Relaxed structures: Fm-3m TiN(100) on Fm-3m K2PtCl6(100)

5 cells of TiN(100) on 1 of K2PtCl6(100), with [031] along [011]; the film is strained by +2.1% and +2.1% in the plane and −0.6% along its normal. The learned potential PET-MAD placed the film on the substrate, for up to three pairs of terminations. DFT then relaxed up to 6 Å on each side of the interface, with the rest of the substrate held and the rest of the film rigid, and the same atoms of each slab alone.

The interface (24 Cl, 8 K, 30 N, 4 Pt and 30 Ti atoms), relaxed in r2SCAN+rVV10:
96
Lattice="6.8319 0 0 0 6.8319 0 0 0 46.08" pbc="T T F"
Cl 3.388 3.41 7.024
K 3.358 6.827 7.485
Cl 1.765 1.764 9.438
Cl 5.075 1.769 9.389
Pt 3.417 3.411 9.377
Cl 1.751 5.043 9.428
Cl 5.064 5.064 9.39
Cl 3.441 3.414 11.703
K 0.003 3.412 11.808
K 3.419 6.827 11.886
Cl 6.825 6.83 11.933
Pt 0 0 14.265
Cl 1.645 1.645 14.265
Cl 5.187 1.645 14.265
Cl 1.645 5.187 14.265
Cl 5.187 5.187 14.265
Cl 0 0 16.592
K 3.416 0 16.681
K 0 3.416 16.681
Cl 3.416 3.416 16.769
Cl 1.771 1.771 19.096
Cl 5.061 1.771 19.096
Pt 3.416 3.416 19.096
Cl 1.771 5.061 19.096
Cl 5.061 5.061 19.096
K 6.686 3.219 21.442
Cl 3.446 3.412 21.424
K 3.099 0.008 21.545
Cl 0.93 5.419 23.066
Cl 1.464 1.874 23.678
Cl 5.067 1.421 23.789
K 3.083 4.212 24.759
Pt 0.022 0.828 25.12
Cl 1.857 0.418 26.498
Cl 5.357 6.513 26.497
Cl 0.31 3.661 26.551
Ti 0.206 3.566 28.825
Ti 1.572 0.827 28.929
Ti 5.678 6.309 28.926
N 3.613 0.151 29.013
N 6.351 1.524 28.967
N 2.285 2.891 28.965
N 4.962 4.241 28.953
N 0.891 5.621 29.003
Ti 4.31 2.203 29.056
Ti 2.927 4.94 29.069
Ti 3.617 0.155 31.05
N 1.574 0.836 31.009
Ti 6.377 1.509 31.037
N 4.302 2.207 31.019
Ti 2.207 2.89 31.044
N 0.205 3.569 31.005
Ti 5.037 4.25 31.04
N 2.941 4.933 31.025
Ti 0.861 5.631 31.043
N 5.665 6.304 31.009
Ti 1.555 0.855 33.119
Ti 4.316 2.197 33.114
Ti 0.203 3.57 33.132
Ti 2.928 4.941 33.114
Ti 5.686 6.292 33.119
N 3.621 0.155 33.158
N 6.352 1.522 33.152
N 2.256 2.89 33.153
N 4.985 4.252 33.151
N 0.89 5.62 33.156
Ti 3.62 0.156 35.245
N 1.573 0.84 35.22
Ti 6.353 1.523 35.245
N 4.306 2.206 35.22
Ti 2.253 2.889 35.245
N 0.207 3.572 35.22
Ti 4.986 4.255 35.245
N 2.94 4.939 35.22
Ti 0.887 5.622 35.245
N 5.673 6.305 35.22
N 3.622 0.155 37.333
Ti 1.571 0.838 37.313
N 6.355 1.522 37.333
Ti 4.304 2.204 37.313
N 2.256 2.888 37.333
Ti 0.205 3.57 37.313
N 4.989 4.254 37.333
Ti 2.938 4.937 37.313
N 0.889 5.621 37.333
Ti 5.671 6.303 37.313
Ti 3.623 0.154 39.294
Ti 6.356 1.52 39.294
Ti 2.257 2.887 39.294
Ti 4.989 4.253 39.294
Ti 0.89 5.619 39.294
N 1.575 0.84 39.456
N 4.308 2.206 39.456
N 0.208 3.572 39.456
N 2.941 4.939 39.456
N 5.674 6.305 39.456

The strained slab of Fm-3m TiN(100) alone (30 N and 30 Ti atoms), relaxed in r2SCAN+rVV10:
60
Lattice="6.8319 0 0 0 6.8319 0 0 0 24" pbc="T T F"
N 6.472 0.621 6.738
N 2.372 1.988 6.738
N 5.105 3.354 6.738
N 1.006 4.72 6.738
N 3.739 6.087 6.738
Ti 4.422 1.304 6.891
Ti 0.323 2.67 6.891
Ti 3.055 4.037 6.891
Ti 5.788 5.403 6.891
Ti 1.689 6.769 6.891
N 4.422 1.304 8.847
N 0.323 2.671 8.847
N 3.055 4.037 8.847
N 5.788 5.403 8.847
N 1.69 6.77 8.847
Ti 6.472 0.621 8.888
Ti 2.372 1.988 8.888
Ti 5.105 3.354 8.888
Ti 1.006 4.721 8.888
Ti 3.739 6.087 8.888
Ti 4.423 1.305 10.938
Ti 0.322 2.671 10.937
Ti 3.055 4.038 10.937
Ti 5.789 5.404 10.937
Ti 1.689 6.769 10.938
N 6.472 0.622 10.977
N 2.372 1.988 10.977
N 5.105 3.355 10.977
N 1.006 4.72 10.977
N 3.739 6.088 10.977
N 4.424 1.305 13.036
N 0.325 2.672 13.036
N 3.057 4.038 13.036
N 5.79 5.404 13.036
N 1.691 6.771 13.036
Ti 6.47 0.622 13.062
Ti 2.371 1.989 13.062
Ti 5.104 3.355 13.062
Ti 1.005 4.721 13.062
Ti 3.737 6.088 13.062
N 6.473 0.621 15.15
Ti 4.422 1.304 15.13
N 2.374 1.987 15.15
Ti 0.323 2.67 15.13
N 5.106 3.354 15.15
Ti 3.056 4.036 15.13
N 1.007 4.72 15.15
Ti 5.788 5.403 15.13
N 3.74 6.087 15.15
Ti 1.689 6.769 15.13
Ti 6.473 0.62 17.11
Ti 2.374 1.986 17.11
Ti 5.107 3.353 17.11
Ti 1.008 4.719 17.11
Ti 3.741 6.085 17.11
N 4.425 1.306 17.272
N 0.326 2.672 17.272
N 3.059 4.038 17.272
N 5.792 5.405 17.272
N 1.693 6.771 17.272
